Relaxed surfaces of Zr9O2N4 (P-3c1)

Miller indices refer to the conventional cell with roughly a = 5.7 Å, c = 15.7 Å. A slab's termination, or an adsorbate's site, needn't be the most stable one. Unless it was free, the lattice is the bulk crystal's, which may come from another functional.

A (11-23) slab with H added as an adsorbate (HN24O12Zr54), relaxed in HSE06+D4 with the first 57 atoms held:
91
Lattice="9.7836 0 0 4.8918 17.8175 0 0 0 22.4041" pbc="T T F"
O 9.766 4.581 6.559
N 6.454 16.444 6.687
N 8.1 10.431 6.822
Zr 9.761 2.651 7.241
O 4.865 0.941 7.334
N 8.13 1.065 7.345
N 3.266 6.828 7.299
Zr 8.149 8.479 7.276
N 11.408 12.785 7.277
O 4.887 12.966 7.304
Zr 6.528 14.535 7.289
Zr 3.249 2.542 7.444
Zr 6.52 2.456 7.441
N 6.511 6.941 7.359
Zr 4.832 8.371 7.377
Zr 11.523 8.46 7.418
Zr 12.941 14.34 7.411
Zr 9.85 14.418 7.405
Zr 6.474 11.352 7.647
Zr 1.64 5.3 7.716
Zr 4.872 5.343 7.699
Zr 8.14 5.358 7.663
Zr 3.208 11.242 7.691
Zr 9.835 11.272 7.707
Zr 11.402 17.194 7.707
Zr 4.844 17.314 7.662
Zr 8.124 17.179 7.753
N 8.139 15.104 8.648
N 1.586 3.214 8.652
O 4.869 3.305 8.733
O 9.782 9.166 8.692
N 3.266 9.258 8.731
N 11.394 15.208 8.738
Zr 1.616 1.24 9.679
Zr 8.144 1.226 9.741
Zr 9.769 7.118 9.743
Zr 6.597 7.152 9.735
Zr 8.107 13.124 9.692
Zr 4.883 1.161 9.814
Zr 3.272 7.11 9.759
N 6.579 11.415 9.842
Zr 4.928 13.095 9.755
Zr 11.451 13.067 9.774
N 8.153 5.491 9.887
O 4.921 17.384 9.928
N 1.63 5.612 10.017
O 9.755 11.536 9.976
Zr 6.511 3.992 10.145
Zr 4.901 9.941 10.09
Zr 9.747 15.824 10.149
Zr 13.008 15.853 10.13
N 8.096 17.504 10.062
Zr 3.187 3.95 10.169
Zr 9.798 3.984 10.161
Zr 8.167 9.863 10.225
Zr 11.423 9.876 10.163
Zr 6.568 15.796 10.212
O 4.914 7.806 11.096
N 13.059 13.715 11.147
N 6.505 1.851 11.152
O 9.778 1.945 11.191
N 8.174 7.893 11.244
N 6.531 13.822 11.229
Zr 6.543 11.732 12.115
Zr 1.631 5.722 12.203
Zr 4.921 5.785 12.194
Zr 8.135 5.807 12.159
Zr 9.854 11.584 12.211
Zr 3.289 11.728 12.151
Zr 8.204 17.564 12.224
Zr 14.615 17.642 12.165
Zr 11.474 17.687 12.178
Zr 8.032 2.633 12.45
Zr 4.956 2.761 12.498
N 3.266 4.16 12.514
Zr 6.5 8.51 12.459
Zr 3.311 8.678 12.49
N 11.461 9.996 12.514
O 4.921 10.188 12.538
Zr 4.818 14.49 12.471
Zr 11.53 14.597 12.463
Zr 1.637 2.625 12.585
N 6.509 4.284 12.569
Zr 9.779 8.444 12.59
Zr 8.132 14.392 12.56
O 9.785 15.932 12.56
N 13.045 16.135 12.591
N 1.686 0.676 12.996
N 8.25 12.484 13.106
O 9.844 6.541 13.29
H 4.834 7.535 13.504

A (11-23) slab with N added as an adsorbate (N25O12Zr54), relaxed in HSE06+D4 with the first 57 atoms held:
91
Lattice="9.7836 0 0 4.8918 17.8175 0 0 0 22.4041" pbc="T T F"
O 9.766 4.581 6.559
N 6.454 16.444 6.687
N 8.1 10.431 6.822
Zr 9.761 2.651 7.241
O 4.865 0.941 7.334
N 8.13 1.065 7.345
N 3.266 6.828 7.299
Zr 8.149 8.479 7.276
N 11.408 12.785 7.277
O 4.887 12.966 7.304
Zr 6.528 14.535 7.289
Zr 3.249 2.542 7.444
Zr 6.52 2.456 7.441
N 6.511 6.941 7.359
Zr 4.832 8.371 7.377
Zr 11.523 8.46 7.418
Zr 12.941 14.34 7.411
Zr 9.85 14.418 7.405
Zr 6.474 11.352 7.647
Zr 1.64 5.3 7.716
Zr 4.872 5.343 7.699
Zr 8.14 5.358 7.663
Zr 3.208 11.242 7.691
Zr 9.835 11.272 7.707
Zr 11.402 17.194 7.707
Zr 4.844 17.314 7.662
Zr 8.124 17.179 7.753
N 8.139 15.104 8.648
N 1.586 3.214 8.652
O 4.869 3.305 8.733
O 9.782 9.166 8.692
N 3.266 9.258 8.731
N 11.394 15.208 8.738
Zr 1.616 1.24 9.679
Zr 8.144 1.226 9.741
Zr 9.769 7.118 9.743
Zr 6.597 7.152 9.735
Zr 8.107 13.124 9.692
Zr 4.883 1.161 9.814
Zr 3.272 7.11 9.759
N 6.579 11.415 9.842
Zr 4.928 13.095 9.755
Zr 11.451 13.067 9.774
N 8.153 5.491 9.887
O 4.921 17.384 9.928
N 1.63 5.612 10.017
O 9.755 11.536 9.976
Zr 6.511 3.992 10.145
Zr 4.901 9.941 10.09
Zr 9.747 15.824 10.149
Zr 13.008 15.853 10.13
N 8.096 17.504 10.062
Zr 3.187 3.95 10.169
Zr 9.798 3.984 10.161
Zr 8.167 9.863 10.225
Zr 11.423 9.876 10.163
Zr 6.568 15.796 10.212
O 9.769 1.857 11.129
N 13.062 13.723 11.145
N 6.518 1.839 11.171
O 4.907 7.803 11.163
N 8.174 7.897 11.247
N 6.533 13.823 11.233
Zr 6.552 11.758 12.118
Zr 1.578 5.748 12.225
Zr 4.906 5.764 12.157
Zr 8.2 5.801 12.172
Zr 9.847 11.607 12.205
Zr 3.286 11.745 12.163
Zr 8.202 17.576 12.23
Zr 11.467 17.681 12.174
Zr 14.621 17.657 12.168
Zr 8.103 2.733 12.418
Zr 6.523 8.565 12.419
Zr 4.983 2.758 12.495
N 9.77 4.105 12.485
N 3.255 4.156 12.499
Zr 3.274 8.689 12.456
N 11.451 10.039 12.51
Zr 4.821 14.502 12.468
Zr 11.534 14.602 12.47
Zr 1.602 2.706 12.558
N 6.528 4.291 12.551
Zr 9.8 8.472 12.621
O 4.919 10.171 12.552
Zr 8.141 14.397 12.569
O 9.79 15.94 12.561
N 13.047 16.135 12.599
N 1.692 0.703 12.964
N 8.241 12.492 13.133
O 9.818 6.645 13.386
